Relaxed structures from a DFT study of CH3C(CH3)NCCH3 adsorbed on Si-terminated CoSi2(111)

They can include metastable forms and reference structures, such as a clean host or a free molecule. Learned potentials proposed many of the starting structures, and made any amorphous part.

A slab (C5Co36H9NSi72), relaxed in rev-vdW-DF2 with the first 54 atoms held:
123
Lattice="11.3475 0 0 -5.6737 9.8272 0 0 0 27.5" pbc="T T F"
Si 0 2.184 6
Si 3.783 2.184 6
Si 7.565 2.184 6
Si -1.891 5.46 6
Si 1.891 5.46 6
Si 5.674 5.46 6
Si -3.782 8.735 6
Si 0 8.735 6
Si 3.783 8.735 6
Co 1.891 1.092 6.772
Co 5.674 1.092 6.772
Co 9.456 1.092 6.772
Co 0 4.368 6.772
Co 3.783 4.368 6.772
Co 7.565 4.368 6.772
Co -1.891 7.643 6.772
Co 1.891 7.643 6.772
Co 5.674 7.643 6.772
Si 0 0 7.544
Si 3.783 0 7.544
Si 7.565 0 7.544
Si -1.891 3.276 7.544
Si 1.891 3.276 7.544
Si 5.674 3.276 7.544
Si -3.783 6.552 7.544
Si 0 6.552 7.544
Si 3.783 6.552 7.544
Si 1.891 1.092 9.088
Si 5.674 1.092 9.088
Si 9.456 1.092 9.088
Si 0 4.368 9.088
Si 3.783 4.368 9.088
Si 7.565 4.368 9.088
Si -1.891 7.643 9.088
Si 1.891 7.643 9.088
Si 5.674 7.643 9.088
Co 0 0 9.861
Co 3.783 0 9.861
Co 7.565 0 9.861
Co -1.891 3.276 9.861
Co 1.891 3.276 9.861
Co 5.674 3.276 9.861
Co -3.783 6.552 9.861
Co 0 6.552 9.861
Co 3.783 6.552 9.861
Si 0 2.184 10.633
Si 3.783 2.184 10.633
Si 7.565 2.184 10.633
Si -1.891 5.46 10.633
Si 1.891 5.46 10.633
Si 5.674 5.46 10.633
Si -3.782 8.735 10.633
Si 0 8.735 10.633
Si 3.783 8.735 10.633
Si -1.852 3.259 12.197
Si 1.918 3.256 12.181
Si 5.699 3.26 12.192
Si -3.75 6.542 12.195
Si 0.025 6.532 12.185
Si 3.805 6.526 12.191
Si -5.625 9.804 12.195
Si -1.863 9.811 12.193
Si 1.923 9.804 12.189
Co 0.038 2.155 12.942
Co 3.805 2.17 12.939
Co 7.59 2.166 12.93
Co 1.91 5.435 12.95
Co 5.7 5.447 12.936
Co -1.869 5.452 12.94
Co 0.021 8.718 12.939
Co 3.821 8.716 12.928
Co -3.738 8.719 12.959
Si 1.922 1.082 13.739
Si 5.691 1.078 13.705
Si 9.483 1.077 13.697
Si 0.013 4.347 13.713
Si 3.801 4.356 13.703
Si 7.587 4.357 13.703
Si 1.914 7.625 13.675
Si 5.707 7.633 13.714
Si -1.855 7.624 13.752
Si 3.824 2.168 15.247
Si 7.565 2.162 15.234
Si 5.682 5.454 15.249
Si 3.82 8.718 15.24
Si 0.045 2.161 15.259
Si -1.869 5.445 15.259
Si 1.871 5.422 15.26
Si -3.717 8.738 15.282
Si 0.021 8.739 15.254
Co 1.915 7.638 15.947
Co 5.692 1.083 16.017
Co 9.481 1.07 15.996
Co 3.781 4.359 16
Co 7.563 4.37 16.006
Co 5.723 7.643 16.019
Co 1.93 1.126 16.065
Co -0.062 4.308 16.052
Co -1.822 7.607 16.09
Si 9.381 3.228 16.604
Si 3.809 6.556 16.642
Si 5.678 3.281 16.684
Si -3.762 6.544 16.706
Si -5.65 9.822 16.681
Si -1.87 9.815 16.725
Si 1.916 9.812 16.663
Si 1.941 3.32 16.842
Si 0.08 6.514 16.782
C 0.641 4.199 17.963
N 0.755 5.608 18.333
H -0.208 2.349 18.686
C -0.026 3.371 19.049
H 0.418 8.025 19.133
H -0.997 3.812 19.34
C 1.357 6.094 19.384
H 2.177 8.061 19.429
H 2.602 4.375 19.719
C 1.235 7.546 19.69
H 0.589 3.282 19.96
C 2.231 5.258 20.257
H 3.082 5.864 20.6
H 1.074 7.688 20.77
H 1.688 4.923 21.157

A slab (C5Co36H9NSi72), relaxed in rev-vdW-DF2 with the first 54 atoms held:
123
Lattice="11.3475 0 0 -5.6737 9.8272 0 0 0 27.5" pbc="T T F"
Si 0 2.184 6
Si 3.783 2.184 6
Si 7.565 2.184 6
Si -1.891 5.46 6
Si 1.891 5.46 6
Si 5.674 5.46 6
Si -3.782 8.735 6
Si 0 8.735 6
Si 3.783 8.735 6
Co 1.891 1.092 6.772
Co 5.674 1.092 6.772
Co 9.456 1.092 6.772
Co 0 4.368 6.772
Co 3.783 4.368 6.772
Co 7.565 4.368 6.772
Co -1.891 7.643 6.772
Co 1.891 7.643 6.772
Co 5.674 7.643 6.772
Si 0 0 7.544
Si 3.783 0 7.544
Si 7.565 0 7.544
Si -1.891 3.276 7.544
Si 1.891 3.276 7.544
Si 5.674 3.276 7.544
Si -3.783 6.552 7.544
Si 0 6.552 7.544
Si 3.783 6.552 7.544
Si 1.891 1.092 9.088
Si 5.674 1.092 9.088
Si 9.456 1.092 9.088
Si 0 4.368 9.088
Si 3.783 4.368 9.088
Si 7.565 4.368 9.088
Si -1.891 7.643 9.088
Si 1.891 7.643 9.088
Si 5.674 7.643 9.088
Co 0 0 9.861
Co 3.783 0 9.861
Co 7.565 0 9.861
Co -1.891 3.276 9.861
Co 1.891 3.276 9.861
Co 5.674 3.276 9.861
Co -3.783 6.552 9.861
Co 0 6.552 9.861
Co 3.783 6.552 9.861
Si 0 2.184 10.633
Si 3.783 2.184 10.633
Si 7.565 2.184 10.633
Si -1.891 5.46 10.633
Si 1.891 5.46 10.633
Si 5.674 5.46 10.633
Si -3.782 8.735 10.633
Si 0 8.735 10.633
Si 3.783 8.735 10.633
Si -1.867 3.273 12.191
Si 1.912 3.256 12.186
Si 5.698 3.259 12.186
Si -3.748 6.539 12.197
Si 0.019 6.538 12.182
Si 3.805 6.533 12.186
Si -5.636 9.795 12.192
Si -1.867 9.804 12.181
Si 1.906 9.8 12.192
Co 0.014 2.16 12.914
Co 3.803 2.168 12.944
Co 7.591 2.17 12.929
Co 1.912 5.443 12.939
Co 5.694 5.445 12.936
Co 3.808 8.715 12.935
Co -1.864 5.454 12.96
Co -3.744 8.713 12.969
Co 0.009 8.713 12.968
Si 1.906 1.08 13.689
Si 5.692 1.081 13.678
Si 9.472 1.075 13.696
Si 0.02 4.351 13.691
Si 3.802 4.36 13.694
Si 7.586 4.359 13.701
Si 1.904 7.629 13.691
Si 5.697 7.631 13.708
Si -1.873 7.624 13.777
Si 0.004 2.162 15.213
Si 3.787 2.207 15.249
Si 7.583 2.178 15.236
Si 1.914 5.431 15.248
Si 5.686 5.447 15.243
Si 3.798 8.718 15.244
Si -1.852 5.47 15.289
Si -3.734 8.718 15.293
Si -0.014 8.707 15.283
Co 1.877 1.095 15.98
Co 5.685 1.092 15.96
Co 9.467 1.077 16.003
Co 0.017 4.323 15.981
Co 3.802 4.37 16.008
Co 7.592 4.356 16.001
Co 1.892 7.628 15.982
Co 5.693 7.644 16.015
Co -1.865 7.613 16.169
Si 7.513 6.507 16.647
Si 1.905 9.824 16.613
Si 11.341 0.004 16.668
Si 3.754 0.13 16.692
Si 9.471 3.245 16.654
Si 1.898 3.266 16.664
Si 5.694 3.275 16.661
Si 3.791 6.557 16.672
Si 0.102 6.434 16.779
N -1.34 7.971 18.035
C -1.471 9.226 18.376
H -2.136 5.464 18.614
C -0.488 6.909 18.625
H 1.173 8.235 19.132
C -1.331 5.821 19.273
H -0.697 4.959 19.53
C 0.638 7.367 19.541
H 1.368 6.546 19.623
C 4.489 0.043 19.693
H 5.532 0.394 19.747
H 3.844 0.927 19.802
H -1.793 6.206 20.199
H -1.369 9.189 20.535
H 0.284 7.599 20.558

A slab (C5Co36H9NSi72), relaxed in rev-vdW-DF2 with the first 54 atoms held:
123
Lattice="11.3475 0 0 -5.6737 9.8272 0 0 0 27.5" pbc="T T F"
Si 0 2.184 6
Si 3.783 2.184 6
Si 7.565 2.184 6
Si -1.891 5.46 6
Si 1.891 5.46 6
Si 5.674 5.46 6
Si -3.782 8.735 6
Si 0 8.735 6
Si 3.783 8.735 6
Co 1.891 1.092 6.772
Co 5.674 1.092 6.772
Co 9.456 1.092 6.772
Co 0 4.368 6.772
Co 3.783 4.368 6.772
Co 7.565 4.368 6.772
Co -1.891 7.643 6.772
Co 1.891 7.643 6.772
Co 5.674 7.643 6.772
Si 0 0 7.544
Si 3.783 0 7.544
Si 7.565 0 7.544
Si -1.891 3.276 7.544
Si 1.891 3.276 7.544
Si 5.674 3.276 7.544
Si -3.783 6.552 7.544
Si 0 6.552 7.544
Si 3.783 6.552 7.544
Si 1.891 1.092 9.088
Si 5.674 1.092 9.088
Si 9.456 1.092 9.088
Si 0 4.368 9.088
Si 3.783 4.368 9.088
Si 7.565 4.368 9.088
Si -1.891 7.643 9.088
Si 1.891 7.643 9.088
Si 5.674 7.643 9.088
Co 0 0 9.861
Co 3.783 0 9.861
Co 7.565 0 9.861
Co -1.891 3.276 9.861
Co 1.891 3.276 9.861
Co 5.674 3.276 9.861
Co -3.783 6.552 9.861
Co 0 6.552 9.861
Co 3.783 6.552 9.861
Si 0 2.184 10.633
Si 3.783 2.184 10.633
Si 7.565 2.184 10.633
Si -1.891 5.46 10.633
Si 1.891 5.46 10.633
Si 5.674 5.46 10.633
Si -3.782 8.735 10.633
Si 0 8.735 10.633
Si 3.783 8.735 10.633
Si -1.843 3.252 12.195
Si 1.919 3.259 12.193
Si 5.705 3.252 12.189
Si -3.743 6.535 12.197
Si 0.027 6.531 12.181
Si 3.808 6.536 12.192
Si -5.642 9.817 12.195
Si -1.866 9.807 12.185
Si 1.914 9.801 12.191
Co 3.804 2.166 12.939
Co 7.604 2.164 12.928
Co -1.853 5.431 12.942
Co 1.914 5.446 12.939
Co 5.699 5.441 12.93
Co -3.761 8.727 12.94
Co 0.018 8.711 12.95
Co 3.809 8.723 12.936
Co 0.044 2.167 12.959
Si 5.696 1.073 13.675
Si 9.489 1.081 13.714
Si 0.03 4.357 13.739
Si 3.8 4.353 13.705
Si 7.591 4.352 13.697
Si -1.878 7.623 13.713
Si 1.91 7.631 13.703
Si 5.696 7.633 13.703
Si 1.927 1.072 13.752
Si 7.603 2.166 15.24
Si 1.933 5.444 15.247
Si 5.674 5.437 15.234
Si 3.791 8.729 15.249
Si 0.065 2.185 15.282
Si 3.803 2.186 15.254
Si -1.846 5.436 15.259
Si -3.76 8.72 15.259
Si -0.021 8.697 15.26
Co 5.697 1.086 15.948
Co 9.505 1.091 16.019
Co 7.589 4.344 15.996
Co 3.801 4.358 16.017
Co 1.89 7.634 16
Co 5.672 7.645 16.006
Co 1.96 1.054 16.09
Co 0.039 4.401 16.064
Co -1.954 7.582 16.052
Si 7.591 0.004 16.642
Si 7.49 6.503 16.604
Si -1.868 3.27 16.681
Si 1.913 3.262 16.725
Si 5.698 3.26 16.663
Si 3.786 6.556 16.684
Si -5.654 9.819 16.706
Si 0.049 6.595 16.842
Si -1.811 9.789 16.783
C -1.25 7.473 17.963
N -1.138 8.882 18.334
H -2.099 5.622 18.686
C -1.917 6.644 19.049
H 4.179 1.466 19.147
H -2.888 7.084 19.34
H 5.943 1.514 19.402
C -0.539 9.37 19.385
C 5.01 0.995 19.689
H 0.708 7.652 19.723
H -1.302 6.555 19.96
C 0.336 8.536 20.259
H 1.187 9.144 20.6
H 4.873 1.141 20.771
H -0.205 8.201 21.16

A slab (C5Co36H9NSi72), relaxed in rev-vdW-DF2 with the first 54 atoms held:
123
Lattice="11.3475 0 0 -5.6737 9.8272 0 0 0 27.5" pbc="T T F"
Si 0 2.184 6
Si 3.783 2.184 6
Si 7.565 2.184 6
Si -1.891 5.46 6
Si 1.891 5.46 6
Si 5.674 5.46 6
Si -3.782 8.735 6
Si 0 8.735 6
Si 3.783 8.735 6
Co 1.891 1.092 6.772
Co 5.674 1.092 6.772
Co 9.456 1.092 6.772
Co 0 4.368 6.772
Co 3.783 4.368 6.772
Co 7.565 4.368 6.772
Co -1.891 7.643 6.772
Co 1.891 7.643 6.772
Co 5.674 7.643 6.772
Si 0 0 7.544
Si 3.783 0 7.544
Si 7.565 0 7.544
Si -1.891 3.276 7.544
Si 1.891 3.276 7.544
Si 5.674 3.276 7.544
Si -3.783 6.552 7.544
Si 0 6.552 7.544
Si 3.783 6.552 7.544
Si 1.891 1.092 9.088
Si 5.674 1.092 9.088
Si 9.456 1.092 9.088
Si 0 4.368 9.088
Si 3.783 4.368 9.088
Si 7.565 4.368 9.088
Si -1.891 7.643 9.088
Si 1.891 7.643 9.088
Si 5.674 7.643 9.088
Co 0 0 9.861
Co 3.783 0 9.861
Co 7.565 0 9.861
Co -1.891 3.276 9.861
Co 1.891 3.276 9.861
Co 5.674 3.276 9.861
Co -3.783 6.552 9.861
Co 0 6.552 9.861
Co 3.783 6.552 9.861
Si 0 2.184 10.633
Si 3.783 2.184 10.633
Si 7.565 2.184 10.633
Si -1.891 5.46 10.633
Si 1.891 5.46 10.633
Si 5.674 5.46 10.633
Si -3.782 8.735 10.633
Si 0 8.735 10.633
Si 3.783 8.735 10.633
Si -1.854 3.259 12.192
Si 1.925 3.257 12.183
Si 5.699 3.26 12.196
Si -3.751 6.542 12.195
Si 0.04 6.526 12.19
Si 3.817 6.532 12.186
Si -5.639 9.811 12.193
Si -1.875 9.804 12.195
Si 1.925 9.805 12.189
Co 0.033 2.169 12.943
Co 3.801 2.158 12.94
Co 7.598 2.166 12.929
Co -1.86 5.447 12.935
Co 5.708 5.452 12.937
Co 0.022 8.715 12.926
Co 3.818 8.719 12.94
Co 1.927 5.434 12.953
Co -3.769 8.719 12.958
Si 1.909 1.081 13.74
Si 5.693 1.076 13.694
Si 9.485 1.077 13.708
Si 3.817 4.347 13.713
Si 0.026 4.355 13.705
Si 7.59 4.358 13.704
Si -1.877 7.633 13.713
Si 1.916 7.624 13.677
Si 5.686 7.623 13.752
Si 7.615 2.164 15.232
Si -1.85 5.453 15.249
Si 0.015 8.719 15.239
Si 0.006 2.169 15.252
Si 3.787 2.16 15.257
Si 1.958 5.423 15.264
Si 5.7 5.446 15.257
Si -3.797 8.739 15.281
Si 3.81 8.739 15.257
Co 5.694 1.069 15.99
Co 9.483 1.083 16.022
Co 0.044 4.358 16.003
Co 7.613 4.371 16.006
Co -1.892 7.643 16.017
Co 1.915 7.638 15.95
Co 1.899 1.127 16.065
Co 3.888 4.309 16.051
Co 5.654 7.608 16.088
Si 5.785 3.228 16.599
Si 0.012 6.557 16.65
Si -1.862 3.279 16.687
Si -3.768 6.546 16.7
Si -5.66 9.814 16.726
Si -1.88 9.822 16.678
Si 1.9 9.812 16.666
Si 1.88 3.321 16.849
Si 3.743 6.515 16.781
C 3.183 4.198 17.965
N 3.08 5.609 18.334
H 4.038 2.346 18.68
C 3.854 3.368 19.047
H 3.478 8.014 19.154
H 4.825 3.809 19.337
C 2.503 6.101 19.396
H 1.713 8.08 19.393
C 2.639 7.554 19.692
H 1.249 4.393 19.757
H 3.241 3.274 19.959
C 1.639 5.273 20.287
H 0.801 5.888 20.646
H 2.768 7.707 20.775
H 2.195 4.932 21.177
